Relaxed structures from a DFT study of interstitial H near the interface of HfO2/SiO2 on Si0.75Ge0.25(001) strained to Si

They can include metastable forms and reference structures, such as a clean host or a free molecule. Learned potentials proposed many of the starting structures, and made any amorphous part.

A periodic cell (Ge22H5Hf33O130Si100, charge +1), relaxed in r2SCAN:
290
Lattice="10.8885 0 0 0 10.8885 0 1.0626 -0.3853 38.1647" pbc="T T T"
O 2.835 2.787 0.101
O 8.303 8.158 0.149
Si 4.044 3.882 0.231
Si 9.471 9.29 0.209
Si 1.587 1.769 0.335
Si 1.993 7.076 0.301
Si 4.063 9.41 0.286
Si 7.199 6.998 0.409
Si 7.499 1.822 0.494
Si 9.138 3.592 0.493
Ge 2.82 0.077 1.549
Si 0.238 8.156 1.507
Si 8.51 0.072 1.644
Si 5.672 2.793 1.615
Si 3.066 5.526 1.647
Ge 5.58 8.199 1.635
Ge 8.297 5.408 1.743
Ge 0.059 2.773 1.773
Si 4.287 1.395 2.943
Ge 1.549 4.232 3
Si 9.802 6.81 2.967
Si 1.512 9.542 2.976
Ge 7.011 9.634 2.972
Si 6.908 4.111 3.141
Si 4.329 6.828 3.118
Si 9.758 1.315 3.184
Si 5.605 0.061 4.377
Si 8.337 2.734 4.435
Ge 2.923 2.757 4.359
Si 0.194 5.528 4.439
Si 2.904 8.221 4.375
Ge 8.394 8.18 4.35
Si 0.251 -0.025 4.475
Si 5.643 5.493 4.52
Si 1.581 1.389 5.807
Si 6.966 1.386 5.759
Si 4.248 4.125 5.788
Si 9.725 4.12 5.784
Si 1.558 6.873 5.76
Si 7.034 6.852 5.828
Si 9.731 9.539 5.778
Si 4.277 9.57 5.773
Ge 8.345 0.021 7.141
Ge 5.6 2.736 7.147
Si 2.957 0.064 7.171
Si 0.199 2.755 7.159
Ge 2.898 5.502 7.165
Si 8.4 5.496 7.178
Si 5.648 8.215 7.168
Ge 11.059 8.167 7.173
Si 9.725 1.393 8.524
Si 1.532 4.126 8.549
Ge 6.984 4.141 8.542
Si 4.308 6.841 8.549
Ge 1.559 9.586 8.544
Si 4.284 1.391 8.593
Si 9.713 6.825 8.606
Si 6.997 9.554 8.568
Si 5.678 0.044 9.941
Si 11.025 0.026 9.907
Ge 8.34 2.715 9.947
Si 2.934 2.814 9.903
Si 5.621 5.489 9.951
Si 11.087 5.471 9.951
Ge 2.955 8.196 9.959
Si 8.349 8.207 9.954
Si 1.549 1.406 11.134
Si 9.686 4.132 11.274
Si 1.553 6.827 11.33
Si 6.973 6.848 11.299
Si 4.36 9.579 11.299
Si 6.988 1.359 11.403
Si 4.29 4.135 11.361
Si 9.681 9.583 11.355
Ge 2.945 0.122 12.524
Ge 11.037 2.674 12.528
Ge 8.327 5.484 12.697
Si 2.966 5.559 12.718
Si 11.095 8.225 12.666
Si 8.318 0 12.822
Si 5.629 2.735 12.759
Ge 5.669 8.206 12.761
Ge 1.57 4.04 13.877
Si 1.632 9.617 13.897
Si 9.723 6.91 14.05
Si 4.273 1.34 14.098
Si 9.785 1.34 14.079
Si 6.931 4.128 14.151
Si 4.225 6.933 14.209
Ge 7.014 9.536 14.371
Si 11.007 5.336 15.145
Si 0.536 0.178 15.345
Si 2.633 2.498 15.275
Si 8.6 2.926 15.29
Si 3.244 8.785 15.377
Si 5.04 10.432 15.43
Si 5.815 5.772 15.479
Si 8.238 7.846 15.644
O 1.553 1.381 15.79
O 9.738 4.247 15.862
O 7.089 6.714 15.899
H 0.814 5.865 16.335
O 3.047 3.323 16.606
O 8.185 2.212 16.685
H 9.398 4.728 16.651
O 11.168 10.231 16.737
H 5.28 -0.019 16.836
O 2.463 8.649 16.844
O 5.105 5.418 16.9
O 8.898 8.049 17.137
Si 1.261 9.345 17.711
O 6.498 3.575 18.045
O 10.001 5.849 18.119
Si 7.855 2.711 18.204
Si 2.602 3.364 18.163
O 1.079 3.978 18.281
Si 5.319 4.659 18.308
Si 9.78 7.465 18.377
O 11.222 8.191 18.374
O 9.249 3.462 18.64
O 2.676 1.875 18.752
O 3.844 4.193 18.823
Si 10.526 4.477 18.887
O 1.93 10.247 18.869
O 7.436 1.496 19.14
O 5.954 5.58 19.47
Si 2.055 0.742 19.716
O 9.013 7.684 19.803
O 0.559 1.281 20.07
O 6.658 10.063 20.149
Si 7.524 0.532 20.435
O 10.718 4.781 20.429
O 9.124 0.257 20.59
Si 6.391 5.189 20.991
O 2.923 0.557 21.054
Si 10.377 1.029 21.235
O 7.834 4.516 21.228
Si 9.201 7.978 21.402
Hf 5.991 8.801 21.501
O 5.285 4.155 21.607
O 6.395 6.661 21.686
O 10.381 8.94 21.724
O 7.074 1.203 21.82
O 3.25 5.747 21.831
O 4.14 8.22 22.023
O 10.021 2.419 22.062
Hf 9.695 4.455 22.051
O 7.866 8.577 22.219
O 2.858 3.129 22.335
O 9.315 6.576 22.262
O 1.545 7.683 22.321
Si 3.888 4.358 22.367
O 11.012 0.268 22.515
Si 3.012 7.178 22.536
O 5.38 10.279 22.753
Hf 3.15 1.027 22.973
O 11.291 4.808 23.323
Hf 0.688 9.221 23.292
Hf 7.579 6.653 23.524
O 2.574 9.944 23.457
Hf 6.577 0.846 23.719
O 4.904 1.957 23.76
O 1.581 1.805 23.896
O 3.836 4.597 24.021
O 6.472 5.016 23.985
Hf 10.43 1.525 24.149
O 8.86 4.859 24.116
O 8.405 1.981 24.173
O 3.35 7.208 24.21
O 5.876 7.627 24.203
Hf 4.427 9.198 24.31
Hf 1.843 3.82 24.352
O 11.462 7.819 24.829
Hf 10.43 6.028 24.917
O 10.633 10.587 24.91
O 8.736 7.454 24.967
O 6.213 10.148 25.068
O 3.708 0.331 25.218
Hf 7.493 3.603 25.188
Hf 5.036 5.922 25.154
O 10.998 3.067 25.431
O 1.381 5.474 25.641
O 6.581 1.67 25.72
Hf 4.54 2.194 25.901
O 2.714 3 26.069
O 5.581 4.008 26.09
Hf 2.154 7.311 26.186
O 3.712 8.768 26.205
O 6.699 6.265 26.485
O 3.759 6.021 26.677
O 8.594 9.765 26.698
O 9.788 5.987 26.785
Hf 6.808 -0.255 26.94
O 1.448 0.768 27.017
Hf 8.294 7.584 26.966
O 1.275 9.111 27.04
Hf 10.513 10.41 26.969
O 7.992 3.753 27.074
Hf 3.009 10.467 27.081
O 9.916 1.445 27.198
Hf 0.933 2.707 27.337
O 4.688 0.875 27.518
O 6.491 8.801 27.728
Hf 6.506 4.912 28.063
O 1.943 6.896 28.242
O 9.969 7.941 28.192
O 7.261 1.126 28.363
O 10.384 3.906 28.373
Hf 8.872 2.487 28.55
O 2.24 3.781 28.488
O 4.903 3.655 28.609
Hf 3.375 5.462 28.665
O 8.017 6.17 28.717
Hf 9.95 5.846 28.929
O 5.221 6.376 29.016
O 2.762 9.717 29.037
O 10.614 10.327 29.046
Hf 0.83 8.505 29.152
Hf 5.594 1.875 29.377
O 0.917 1.86 29.512
O 7.295 3.466 29.57
Hf 5.76 8.317 29.563
O 5.405 10.474 29.824
O 3.725 1.501 30.062
O 11.065 6.93 30.285
O 9.272 1.876 30.443
Hf 2.349 2.96 30.372
O 2.901 5.103 30.549
O 7.377 8.196 30.538
Hf 3.604 10.356 30.689
Hf 10.893 0.483 30.758
O 9.53 4.665 30.901
O 4.394 8.461 31.056
O 0.912 9.356 31.058
O 5.844 2.502 31.404
Hf 7.922 3.24 31.565
O 1.941 0.854 31.767
O 1.045 3.683 31.819
Si 10.567 4.501 32.121
Si 7.703 8.398 32.108
O 3.492 3.372 32.24
O 7.064 4.925 32.237
Hf 11.155 7.863 32.313
O 9.872 0.088 32.446
O 2.384 7.206 32.428
O 9.163 7.836 32.376
O 7.453 9.947 32.477
Hf 2.505 5.179 32.628
Si 4.825 2.596 32.68
O 7.796 1.701 32.797
O 11.225 5.808 32.792
O 6.488 7.586 32.921
O 3.204 9.833 32.865
Si 8.398 0.24 33.088
O 4.256 1.111 33.051
O 4.712 5.937 33.106
Hf 4.044 7.946 33.129
Si 2.742 0.472 33.156
O 9.741 3.583 33.217
Si 6.362 5.932 33.252
O 5.433 3.318 34.012
O 11.191 8.719 34.102
O 1.916 0.779 34.473
O 2.424 5.184 34.59
O 8.25 0.058 34.713
O 7.173 5.833 34.666
Si 9.964 3.431 34.879
O 3.404 7.598 34.986
O 11.492 2.883 35.217
O 8.774 2.503 35.424
O 9.626 4.91 35.424
O 9.248 7.467 35.409
O 3.476 2.543 35.493
Si 5.102 2.797 35.538
Si 10.747 8.135 35.53
Si 1.942 1.964 35.589
Si 8.478 6.057 35.619
Si 2.425 6.437 35.608
Si 7.791 1.235 35.718
O 6.179 1.563 35.678
O 11.809 6.971 35.898
O 5.436 3.793 36.791
O 10.805 9.213 36.779
O 1.845 1.278 37.056
O 2.837 5.865 37.08
O 7.865 5.983 37.124
O 8.113 0.772 37.225
H 5.779 9.6 37.247
H 10.706 3.649 37.345
O 4.008 7.928 37.981

A periodic cell (Ge22H5Hf33O130Si100, net moment 1 μB), relaxed in r2SCAN:
290
Lattice="10.8885 0 0 0 10.8885 0 1.0626 -0.3853 38.1647" pbc="T T T"
O 2.81 2.792 0.083
O 8.274 8.163 0.126
Si 4.02 3.884 0.226
Si 9.446 9.292 0.201
Si 1.566 1.77 0.332
Si 1.964 7.077 0.299
Si 4.027 9.412 0.267
Si 7.174 7.003 0.399
Si 7.474 1.825 0.489
Si 9.109 3.596 0.48
Ge 2.793 0.078 1.538
Si 0.207 8.158 1.498
Si 8.484 0.075 1.631
Si 5.645 2.796 1.607
Si 3.04 5.529 1.637
Ge 5.547 8.204 1.611
Ge 8.269 5.412 1.73
Ge 10.92 2.778 1.758
Si 4.256 1.399 2.93
Ge 6.975 9.641 2.948
Ge 1.518 4.238 2.984
Si 9.768 6.815 2.957
Si 1.48 9.547 2.963
Si 6.878 4.118 3.129
Si 4.298 6.836 3.101
Si 9.729 1.32 3.168
Ge 2.888 2.762 4.341
Ge 8.351 8.189 4.326
Si 5.573 0.064 4.358
Si 8.306 2.737 4.418
Si 0.163 5.53 4.421
Si 2.87 8.225 4.359
Si 0.217 -0.02 4.46
Si 5.608 5.501 4.503
Si 6.931 1.391 5.738
Si 1.522 6.878 5.741
Si 1.543 1.399 5.788
Si 4.211 4.132 5.766
Si 9.694 4.122 5.763
Si 6.993 6.868 5.806
Si 9.687 9.546 5.752
Si 4.242 9.576 5.752
Ge 8.308 0.028 7.122
Si 2.919 0.071 7.142
Ge 5.562 2.741 7.12
Si 11.053 2.761 7.148
Ge 2.858 5.503 7.145
Si 8.364 5.507 7.136
Ge 11.008 8.168 7.141
Si 5.605 8.226 7.156
Si 9.685 1.4 8.508
Si 1.495 4.135 8.541
Ge 6.951 4.159 8.492
Si 4.259 6.846 8.529
Ge 1.503 9.598 8.494
Si 4.239 1.402 8.563
Si 9.666 6.823 8.577
Si 6.956 9.57 8.551
Si 10.989 0.024 9.881
Si 5.633 0.069 9.918
Si 2.901 2.818 9.89
Ge 8.305 2.751 9.907
Si 5.59 5.489 9.908
Si 11.031 5.475 9.935
Ge 2.87 8.2 9.911
Si 8.304 8.203 9.923
Si 1.497 1.417 11.112
Si 4.279 9.585 11.222
Si 4.275 4.145 11.332
Si 9.649 4.133 11.275
Si 1.471 6.848 11.313
Si 6.927 6.842 11.264
Si 9.641 9.569 11.317
Si 6.939 1.425 11.355
Ge 2.904 0.127 12.487
Ge 10.996 2.661 12.537
Si 2.911 5.56 12.64
Si 8.275 0.031 12.7
Ge 8.282 5.495 12.689
Ge 5.561 8.193 12.665
Si 11.018 8.224 12.704
Si 5.625 2.796 12.783
Ge 1.567 4.061 13.828
Si 1.588 9.637 13.876
Si 4.25 1.341 14.05
Si 9.695 1.304 14.041
Si 9.684 6.842 14.096
Si 4.119 6.931 14.138
Ge 6.909 9.567 14.135
Si 6.954 4.174 14.212
Si 2.614 2.507 15.227
Si 10.932 5.171 15.181
Si 0.489 0.205 15.311
Si 8.692 2.957 15.317
Si 3.198 8.794 15.338
Si 5.743 5.882 15.432
Si 5.021 10.413 15.357
O 1.5 1.424 15.738
O 9.916 3.982 15.738
O 6.75 7.172 15.732
Si 8.352 7.003 16.029
H 0.765 5.79 16.316
H 8.407 5.597 16.499
O 3.087 3.297 16.566
O 8.194 2.198 16.678
O 11.162 10.28 16.729
H 5.322 -0.051 16.754
O 2.426 8.663 16.815
O 5.179 5.472 16.906
O 8.868 7.904 17.293
Si 1.26 9.402 17.695
Si 2.662 3.364 18.126
O 6.528 3.57 18.071
Si 7.907 2.723 18.181
O 1.138 3.933 18.273
Si 5.373 4.677 18.289
O 10.216 5.905 18.31
Si 9.855 7.464 18.51
O 11.217 8.322 18.457
O 9.283 3.473 18.655
O 2.775 1.892 18.758
O 3.887 4.221 18.781
O 1.987 10.294 18.833
Si 10.592 4.437 18.882
O 7.507 1.513 19.156
O 5.992 5.589 19.479
Si 2.121 0.768 19.699
O 9.052 7.69 19.918
O 0.629 1.314 20.079
O 6.741 10.062 20.175
Si 7.596 0.546 20.437
O 10.798 4.617 20.464
O 9.196 0.261 20.619
O 2.981 0.556 21.047
Si 6.421 5.183 20.992
Si 10.457 1.033 21.243
O 7.867 4.525 21.259
Si 9.224 7.973 21.501
Hf 6.04 8.789 21.492
O 5.31 4.153 21.611
O 6.423 6.648 21.71
O 7.131 1.2 21.833
O 3.27 5.744 21.845
O 10.368 8.967 21.845
Hf 9.737 4.435 22.046
O 10.059 2.391 22.114
O 4.19 8.21 22.065
O 2.877 3.125 22.334
O 9.367 6.56 22.339
O 1.582 7.701 22.323
O 7.872 8.551 22.297
Si 3.91 4.35 22.366
O 11.137 0.282 22.512
Si 3.042 7.175 22.549
O 5.436 10.256 22.756
Hf 3.172 1.025 22.959
O 11.314 4.8 23.347
Hf 0.741 9.231 23.33
O 2.637 9.943 23.47
Hf 7.591 6.613 23.55
Hf 6.61 0.832 23.715
O 4.928 1.934 23.757
O 1.63 1.808 23.934
O 3.861 4.578 24.027
O 6.485 4.977 24.007
Hf 10.47 1.526 24.144
O 8.438 1.959 24.204
O 8.877 4.836 24.162
O 3.366 7.19 24.226
O 5.896 7.589 24.249
Hf 4.471 9.178 24.312
Hf 1.871 3.818 24.367
O 11.491 7.813 24.847
Hf 10.447 6.023 24.921
O 10.663 10.583 24.912
O 8.75 7.439 24.989
O 6.245 10.13 25.073
O 3.74 0.321 25.248
Hf 7.521 3.581 25.206
Hf 5.051 5.896 25.172
O 11.021 3.054 25.445
O 6.597 1.651 25.729
O 1.396 5.465 25.66
Hf 4.557 2.177 25.899
O 2.739 3.001 26.093
O 5.603 3.989 26.121
Hf 2.176 7.302 26.197
O 3.733 8.758 26.212
O 6.718 6.248 26.506
O 3.775 6.005 26.694
O 8.619 9.754 26.707
O 9.81 5.978 26.797
Hf 6.838 -0.26 26.939
O 1.47 0.758 27.027
Hf 8.311 7.57 26.976
Hf 10.537 10.404 26.971
O 8.011 3.739 27.096
O 1.296 9.104 27.051
Hf 3.036 10.459 27.087
O 9.936 1.434 27.212
Hf 0.953 2.697 27.342
O 4.704 0.88 27.538
O 6.504 8.801 27.735
Hf 6.522 4.898 28.077
O 9.986 7.93 28.205
O 1.964 6.891 28.256
O 7.278 1.114 28.375
O 10.403 3.893 28.384
O 2.248 3.776 28.503
Hf 8.891 2.475 28.56
O 4.912 3.66 28.643
Hf 3.394 5.452 28.678
O 8.036 6.155 28.732
Hf 9.968 5.833 28.932
O 5.236 6.374 29.029
O 2.781 9.707 29.048
O 10.63 10.319 29.051
Hf 0.846 8.494 29.158
Hf 5.605 1.865 29.381
O 0.929 1.848 29.521
O 7.306 3.447 29.581
Hf 5.766 8.316 29.564
O 5.418 10.472 29.84
O 3.734 1.494 30.072
O 11.081 6.917 30.293
Hf 2.358 2.951 30.379
O 9.286 1.866 30.456
O 7.385 8.19 30.535
O 2.908 5.097 30.561
Hf 3.615 10.351 30.699
Hf 10.902 0.472 30.763
O 9.536 4.655 30.903
O 4.403 8.456 31.064
O 0.918 9.345 31.065
O 5.848 2.492 31.412
Hf 7.928 3.228 31.57
O 1.947 0.842 31.772
O 1.047 3.672 31.824
Si 10.57 4.49 32.123
Si 7.707 8.385 32.106
O 3.492 3.361 32.247
O 7.063 4.915 32.229
Hf 11.158 7.851 32.313
O 2.384 7.198 32.432
O 9.165 7.819 32.373
O 9.876 0.075 32.451
O 7.458 9.932 32.48
Hf 2.505 5.169 32.631
Si 4.827 2.586 32.684
O 7.797 1.686 32.797
O 11.226 5.796 32.797
O 6.489 7.574 32.916
O 3.208 9.823 32.875
Si 8.401 0.227 33.091
O 4.26 1.101 33.056
O 4.711 5.926 33.104
Hf 4.046 7.935 33.131
Si 2.745 0.461 33.162
O 9.735 3.574 33.214
Si 6.36 5.92 33.245
O 5.431 3.315 34.012
O 11.185 8.718 34.097
O 1.91 0.769 34.471
O 2.423 5.175 34.593
O 8.245 0.048 34.714
O 7.169 5.821 34.658
Si 9.955 3.424 34.877
O 3.402 7.588 34.986
O 11.484 2.876 35.207
O 8.762 2.497 35.416
O 9.62 4.905 35.416
O 9.241 7.461 35.395
O 3.466 2.537 35.482
Si 5.093 2.792 35.536
Si 10.738 8.132 35.524
Si 1.933 1.958 35.585
Si 8.471 6.051 35.613
Si 2.418 6.431 35.608
Si 7.78 1.229 35.714
O 6.167 1.556 35.669
O 11.8 6.968 35.885
O 5.423 3.791 36.784
O 10.791 9.211 36.769
O 1.829 1.273 37.048
O 2.816 5.856 37.079
O 7.851 5.98 37.111
O 8.095 0.768 37.22
H 5.734 9.601 37.221
H 10.673 3.646 37.328
O 3.968 7.933 37.964

A periodic cell (Ge22H5Hf33O130Si100, charge -1), relaxed in r2SCAN:
290
Lattice="10.8885 0 0 0 10.8885 0 1.0626 -0.3853 38.1647" pbc="T T T"
O 2.843 2.789 0.058
O 8.312 8.157 0.103
Si 4.048 3.887 0.219
Si 9.476 9.295 0.194
Si 1.598 1.771 0.328
Si 2.001 7.083 0.294
Si 4.072 9.411 0.271
Si 7.207 7.005 0.399
Si 7.504 1.826 0.487
Si 9.145 3.595 0.478
Ge 2.833 0.08 1.534
Si 0.246 8.167 1.49
Si 8.518 0.075 1.629
Si 5.678 2.801 1.601
Si 3.073 5.532 1.634
Ge 5.591 8.208 1.623
Ge 8.309 5.416 1.725
Ge 0.071 2.783 1.759
Si 4.297 1.403 2.93
Ge 1.56 4.239 2.994
Si 9.812 6.821 2.952
Si 1.522 9.549 2.961
Ge 7.022 9.641 2.964
Si 6.919 4.119 3.126
Si 4.338 6.833 3.103
Si 9.77 1.319 3.166
Ge 8.408 8.189 4.34
Si 5.616 0.072 4.365
Si 8.348 2.739 4.417
Ge 2.937 2.764 4.351
Si 0.204 5.543 4.425
Si 2.914 8.227 4.36
Si 0.262 -0.017 4.46
Si 5.654 5.5 4.505
Si 6.976 1.399 5.747
Si 1.569 6.886 5.75
Si 1.591 1.397 5.792
Si 4.263 4.134 5.779
Si 9.736 4.129 5.761
Si 7.046 6.86 5.811
Si 9.745 9.55 5.767
Si 4.286 9.579 5.755
Ge 8.36 0.037 7.127
Ge 5.615 2.749 7.144
Si 0.216 2.774 7.138
Si 5.662 8.228 7.148
Si 2.969 0.072 7.154
Ge 2.91 5.513 7.152
Si 8.407 5.496 7.156
Ge 11.073 8.181 7.167
Si 9.738 1.424 8.501
Si 1.552 4.133 8.541
Ge 6.998 4.156 8.543
Si 4.326 6.853 8.527
Ge 1.574 9.606 8.538
Si 7.009 9.567 8.548
Si 4.291 1.399 8.581
Si 9.724 6.816 8.58
Si 5.692 0.06 9.925
Si 11.041 0.07 9.881
Ge 8.367 2.74 9.947
Si 2.954 2.823 9.904
Si 5.621 5.501 9.945
Si 11.097 5.471 9.936
Ge 2.975 8.205 9.938
Si 8.355 8.198 9.914
Si 1.542 1.45 11.145
Si 9.719 4.139 11.293
Si 1.576 6.828 11.295
Si 6.979 6.857 11.284
Si 4.38 9.588 11.283
Si 9.693 9.591 11.271
Si 7 1.383 11.387
Si 4.301 4.149 11.375
Ge 2.965 0.145 12.491
Ge 11.081 2.72 12.598
Si 11.103 8.246 12.573
Si 8.316 -0.042 12.739
Si 2.916 5.523 12.722
Ge 8.355 5.523 12.687
Si 5.684 2.782 12.779
Ge 5.684 8.216 12.756
Si 1.653 9.606 13.834
Si 9.754 1.266 13.997
Ge 1.442 4.212 14.026
Si 9.795 6.933 13.995
Si 4.274 1.38 14.065
Si 7.051 4.137 14.19
Si 4.216 6.905 14.155
Ge 7.06 9.536 14.36
Si 2.596 2.552 15.197
Si 0.547 0.178 15.259
Si 8.729 2.849 15.316
Si 3.259 8.776 15.319
Si 10.585 5.301 15.399
Si 5.834 5.789 15.433
Si 5.047 10.441 15.362
Si 8.29 7.788 15.611
O 1.565 1.377 15.71
O 10.029 3.739 15.763
O 6.942 6.901 15.874
H 9.184 5.786 15.992
H 0.619 5.928 16.375
O 3.088 3.266 16.583
O 8.126 2.118 16.662
O 11.182 10.253 16.678
H 5.264 -0.033 16.78
O 2.471 8.663 16.799
O 5.132 5.397 16.862
O 8.902 8.048 17.135
Si 1.268 9.371 17.645
Si 7.864 2.692 18.145
Si 2.607 3.374 18.112
O 6.481 3.532 18.073
O 1.088 3.977 18.242
Si 5.322 4.642 18.26
O 10.054 5.919 18.348
Si 9.79 7.51 18.379
O 11.217 8.274 18.384
O 9.234 3.45 18.625
O 2.688 1.912 18.78
O 3.838 4.216 18.792
Si 10.522 4.45 18.833
O 1.952 10.271 18.816
O 7.478 1.495 19.147
O 5.948 5.568 19.447
Si 2.054 0.749 19.672
O 8.992 7.801 19.807
O 11.439 1.264 20.056
O 6.661 10.067 20.157
Si 7.534 0.539 20.424
O 10.756 4.586 20.425
O 9.121 0.225 20.65
O 2.906 0.546 21.035
Si 6.376 5.165 20.953
Si 10.394 1.008 21.231
O 7.818 4.506 21.247
Si 9.176 7.983 21.4
Hf 5.99 8.775 21.457
O 5.27 4.138 21.593
O 6.369 6.633 21.675
O 7.063 1.208 21.814
O 3.235 5.738 21.83
O 10.331 8.941 21.82
Hf 9.7 4.429 21.997
O 10.015 2.377 22.099
O 4.143 8.209 22.065
O 9.303 6.553 22.228
O 7.829 8.546 22.236
O 2.834 3.123 22.328
Si 3.875 4.343 22.346
O 1.54 7.684 22.32
O 11.081 0.266 22.504
Si 3.001 7.164 22.538
O 5.395 10.247 22.736
Hf 3.125 1.012 22.933
O 11.277 4.798 23.32
Hf 0.692 9.219 23.307
Hf 7.568 6.607 23.489
O 2.59 9.935 23.463
Hf 6.566 0.828 23.69
O 4.884 1.928 23.739
O 1.588 1.798 23.915
O 3.831 4.573 24.009
O 6.456 4.977 23.985
Hf 10.429 1.521 24.122
O 8.846 4.844 24.128
O 8.399 1.956 24.185
O 3.332 7.179 24.215
O 5.869 7.582 24.215
Hf 1.835 3.811 24.335
Hf 4.437 9.166 24.283
O 11.454 7.807 24.836
Hf 10.419 6.012 24.898
O 8.718 7.43 24.947
O 10.626 10.579 24.9
Hf 5.027 5.895 25.146
O 6.211 10.123 25.054
O 3.708 0.316 25.234
Hf 7.492 3.583 25.177
O 10.986 3.054 25.425
O 1.368 5.459 25.638
O 6.562 1.649 25.707
Hf 4.525 2.176 25.873
O 2.705 2.997 26.068
O 5.577 3.988 26.101
Hf 2.148 7.296 26.174
O 3.705 8.751 26.192
O 6.689 6.251 26.489
O 3.751 6 26.674
O 8.591 9.751 26.683
O 9.775 5.976 26.773
Hf 6.809 -0.26 26.913
Hf 8.286 7.566 26.938
O 1.444 0.756 27.014
O 1.272 9.102 27.033
Hf 10.511 10.399 26.953
O 7.985 3.737 27.071
Hf 3.012 10.455 27.063
O 9.913 1.432 27.197
Hf 0.93 2.697 27.317
O 4.678 0.88 27.519
O 6.479 8.802 27.716
Hf 6.499 4.898 28.054
O 1.937 6.887 28.236
O 9.964 7.93 28.177
O 7.255 1.116 28.352
O 10.379 3.896 28.362
Hf 8.867 2.477 28.537
O 2.227 3.776 28.484
O 4.891 3.661 28.628
Hf 3.371 5.453 28.657
O 8.012 6.156 28.711
Hf 9.944 5.838 28.909
O 5.214 6.375 29.012
O 2.761 9.702 29.031
O 10.607 10.317 29.037
Hf 0.824 8.494 29.138
Hf 5.585 1.864 29.361
O 0.913 1.85 29.51
Hf 5.753 8.315 29.546
O 7.288 3.451 29.562
O 5.399 10.472 29.823
O 3.716 1.492 30.057
O 11.056 6.921 30.272
O 9.267 1.865 30.434
Hf 2.344 2.954 30.361
O 2.892 5.097 30.544
O 7.372 8.196 30.522
Hf 10.888 0.474 30.745
Hf 3.595 10.348 30.681
O 9.525 4.653 30.889
O 4.391 8.455 31.046
O 0.908 9.345 31.047
O 5.837 2.492 31.394
Hf 7.916 3.229 31.552
O 1.935 0.841 31.761
O 1.039 3.671 31.811
Si 10.561 4.489 32.11
Si 7.698 8.39 32.092
O 3.486 3.363 32.231
O 7.059 4.918 32.219
Hf 11.152 7.853 32.3
O 9.867 0.081 32.437
O 2.379 7.197 32.415
O 9.158 7.827 32.356
O 7.45 9.937 32.468
Hf 2.497 5.168 32.62
Si 4.82 2.587 32.671
O 7.789 1.69 32.781
O 11.219 5.797 32.778
O 6.485 7.577 32.904
O 3.2 9.823 32.858
O 4.252 1.101 33.038
Si 8.393 0.233 33.08
Si 2.737 0.462 33.149
O 4.71 5.928 33.093
Hf 4.04 7.936 33.116
O 9.734 3.574 33.205
Si 6.36 5.924 33.239
O 5.432 3.311 33.997
O 11.184 8.718 34.081
O 1.913 0.771 34.464
O 2.425 5.183 34.579
O 7.174 5.827 34.649
O 8.244 0.054 34.702
Si 9.961 3.426 34.87
O 3.4 7.596 34.968
O 11.491 2.877 35.193
O 8.767 2.499 35.402
O 9.624 4.909 35.403
O 9.245 7.465 35.379
O 3.472 2.542 35.464
Si 5.1 2.796 35.529
Si 10.743 8.137 35.515
Si 1.942 1.959 35.581
Si 8.476 6.056 35.609
Si 2.422 6.436 35.601
Si 7.787 1.232 35.713
O 6.174 1.558 35.66
O 11.802 6.968 35.868
O 5.438 3.799 36.768
O 10.808 9.217 36.754
O 1.849 1.276 37.042
O 2.833 5.87 37.068
O 7.864 5.988 37.107
O 8.115 0.773 37.213
H 5.784 9.596 37.224
H 10.7 3.639 37.32
O 4.023 7.925 37.952
